Relaxed structures from a DFT study of AlH(N(CH3)2)2 adsorbed on Al-terminated Al3Ta(110)

They can include metastable forms and reference structures, such as a clean host or a free molecule. Learned potentials proposed many of the starting structures, and made any amorphous part.

A slab (Al67C4H13N2Ta18), relaxed in rev-vdW-DF2 with the first 48 atoms held:
104
Lattice="10.8783 0 0 -2.7196 12.8247 0 0 0 25" pbc="T T F"
Al 1.36 2.138 6
Al 4.079 2.138 6
Al 6.799 2.138 6
Al 9.518 2.138 6
Al -1.36 6.412 6
Al 1.36 6.412 6
Al 4.079 6.412 6
Al 6.799 6.412 6
Al -1.36 10.687 6
Al 1.36 10.687 6
Al 4.079 10.687 6
Al 6.799 10.687 6
Al 0 0 7.36
Ta 2.72 0 7.36
Al 5.439 0 7.36
Ta 8.159 0 7.36
Ta 0 4.275 7.36
Al 2.72 4.275 7.36
Ta 5.439 4.275 7.36
Al 8.159 4.275 7.36
Al 0 8.55 7.36
Ta 2.72 8.55 7.36
Al 5.439 8.55 7.36
Ta 8.159 8.55 7.36
Al 1.36 2.138 8.72
Al 4.079 2.138 8.72
Al 6.799 2.138 8.72
Al 9.518 2.138 8.72
Al -1.36 6.412 8.72
Al 1.36 6.412 8.72
Al 4.079 6.412 8.72
Al 6.799 6.412 8.72
Al -1.36 10.687 8.72
Al 1.36 10.687 8.72
Al 4.079 10.687 8.72
Al 6.799 10.687 8.72
Ta 0 0 10.079
Al 2.72 0 10.079
Ta 5.439 0 10.079
Al 8.159 0 10.079
Al 0 4.275 10.079
Ta 2.72 4.275 10.079
Al 5.439 4.275 10.079
Ta 8.159 4.275 10.079
Ta 0 8.55 10.079
Al 2.72 8.55 10.079
Ta 5.439 8.55 10.079
Al 8.159 8.55 10.079
Al 1.361 2.141 11.408
Al 4.084 2.147 11.399
Al 9.518 2.135 11.376
Al 1.357 6.41 11.411
Al 4.082 6.415 11.418
Al 6.797 6.412 11.425
Al 9.514 6.409 11.417
Al -1.362 10.677 11.396
Al 1.36 10.682 11.396
Al 4.08 10.693 11.406
Al 6.798 10.685 11.444
Al 6.798 2.142 11.457
Ta 2.723 0.003 12.769
Ta -0.004 4.276 12.788
Ta 5.434 4.266 12.815
Ta 2.709 8.554 12.785
Ta 8.16 8.559 12.809
Ta 5.452 12.822 12.754
Al -2.702 12.788 12.942
Al 5.442 0.013 12.961
Al 2.712 4.285 12.998
Al -0.003 8.531 12.987
Al 8.147 4.242 13.062
Al 5.446 8.598 13.079
Al 1.361 2.131 14.04
Al 4.057 2.149 14.012
Al 9.553 2.115 13.957
Al 1.361 6.419 14.05
Al -1.336 10.673 14.012
Al 1.322 10.681 14.012
Al 4.083 6.414 14.054
Al 6.796 6.412 14.066
Al 9.51 6.413 14.053
Al 3.986 10.659 14.085
Al 6.784 2.086 14.24
Al 6.847 10.739 14.209
Al 5.171 12.564 15.407
H 4.018 11.278 15.763
H 10.786 0.158 15.986
N 7.017 1.307 16.196
N 6.602 11.447 16.169
H 5.108 0.372 16.288
H 8.832 2.363 16.571
C 7.78 12.175 16.678
H 5.394 9.802 16.773
H -2.231 11.498 16.791
C 5.745 1.029 16.898
H 5.195 1.968 17.088
C 7.857 2.17 17.053
C 6.262 10.373 17.127
H 7.369 3.146 17.221
H 7.114 9.678 17.232
H 7.568 12.618 17.669
H 5.929 0.533 17.869
H 8.043 1.7 18.035
H 6.03 10.789 18.125

A slab (Al67C4H13N2Ta18), relaxed in rev-vdW-DF2 with the first 48 atoms held:
104
Lattice="10.8783 0 0 -2.7196 12.8247 0 0 0 25" pbc="T T F"
Al 1.36 2.138 6
Al 4.079 2.138 6
Al 6.799 2.138 6
Al 9.518 2.138 6
Al -1.36 6.412 6
Al 1.36 6.412 6
Al 4.079 6.412 6
Al 6.799 6.412 6
Al -1.36 10.687 6
Al 1.36 10.687 6
Al 4.079 10.687 6
Al 6.799 10.687 6
Al 0 0 7.36
Ta 2.72 0 7.36
Al 5.439 0 7.36
Ta 8.159 0 7.36
Ta 0 4.275 7.36
Al 2.72 4.275 7.36
Ta 5.439 4.275 7.36
Al 8.159 4.275 7.36
Al 0 8.55 7.36
Ta 2.72 8.55 7.36
Al 5.439 8.55 7.36
Ta 8.159 8.55 7.36
Al 1.36 2.138 8.72
Al 4.079 2.138 8.72
Al 6.799 2.138 8.72
Al 9.518 2.138 8.72
Al -1.36 6.412 8.72
Al 1.36 6.412 8.72
Al 4.079 6.412 8.72
Al 6.799 6.412 8.72
Al -1.36 10.687 8.72
Al 1.36 10.687 8.72
Al 4.079 10.687 8.72
Al 6.799 10.687 8.72
Ta 0 0 10.079
Al 2.72 0 10.079
Ta 5.439 0 10.079
Al 8.159 0 10.079
Al 0 4.275 10.079
Ta 2.72 4.275 10.079
Al 5.439 4.275 10.079
Ta 8.159 4.275 10.079
Ta 0 8.55 10.079
Al 2.72 8.55 10.079
Ta 5.439 8.55 10.079
Al 8.159 8.55 10.079
Al 1.362 2.141 11.413
Al 4.081 2.142 11.42
Al 6.8 2.134 11.418
Al 9.521 2.134 11.413
Al 1.362 6.416 11.378
Al 6.793 6.408 11.389
Al 9.515 6.408 11.41
Al -1.362 10.691 11.412
Al 1.361 10.684 11.374
Al 6.794 10.692 11.39
Al 4.079 6.417 11.453
Al 4.079 10.684 11.454
Ta 2.723 0.003 12.786
Ta 0.004 4.274 12.785
Ta 5.448 4.285 12.795
Ta 8.148 8.549 12.775
Ta 2.699 8.551 12.821
Ta 5.448 12.815 12.791
Al 0.011 0.016 12.993
Al 2.73 4.301 13.032
Al 8.169 4.256 12.995
Al -0.034 8.549 12.958
Al 5.426 8.552 13.01
Al 2.728 12.805 13.032
Al 1.313 6.428 13.965
Al 6.832 6.392 13.988
Al 9.511 6.412 14.05
Al 1.311 10.672 13.958
Al 6.827 10.709 13.991
Al 1.366 2.144 14.052
Al 4.086 2.144 14.058
Al 6.798 2.137 14.057
Al 9.517 2.127 14.052
Al -1.369 10.688 14.051
Al 4.113 6.397 14.21
Al 4.111 10.711 14.21
Al 2.915 8.554 15.674
N 3.931 6.873 16.155
N 3.894 10.26 16.158
H 2.05 5.887 16.421
H 5.929 7.579 16.362
H 5.912 9.631 16.422
H 1.973 11.182 16.38
H 1.681 8.54 16.719
H 3.355 12.208 16.849
H 3.475 4.923 16.897
C 3.047 5.942 16.892
C 5.206 6.944 16.893
C 5.152 10.243 16.928
C 2.966 11.174 16.861
H 5.651 5.937 16.994
H 5.556 11.267 17.028
H 2.9 6.281 17.932
H 5.056 7.356 17.908
H 4.992 9.836 17.942
H 2.818 10.852 17.906
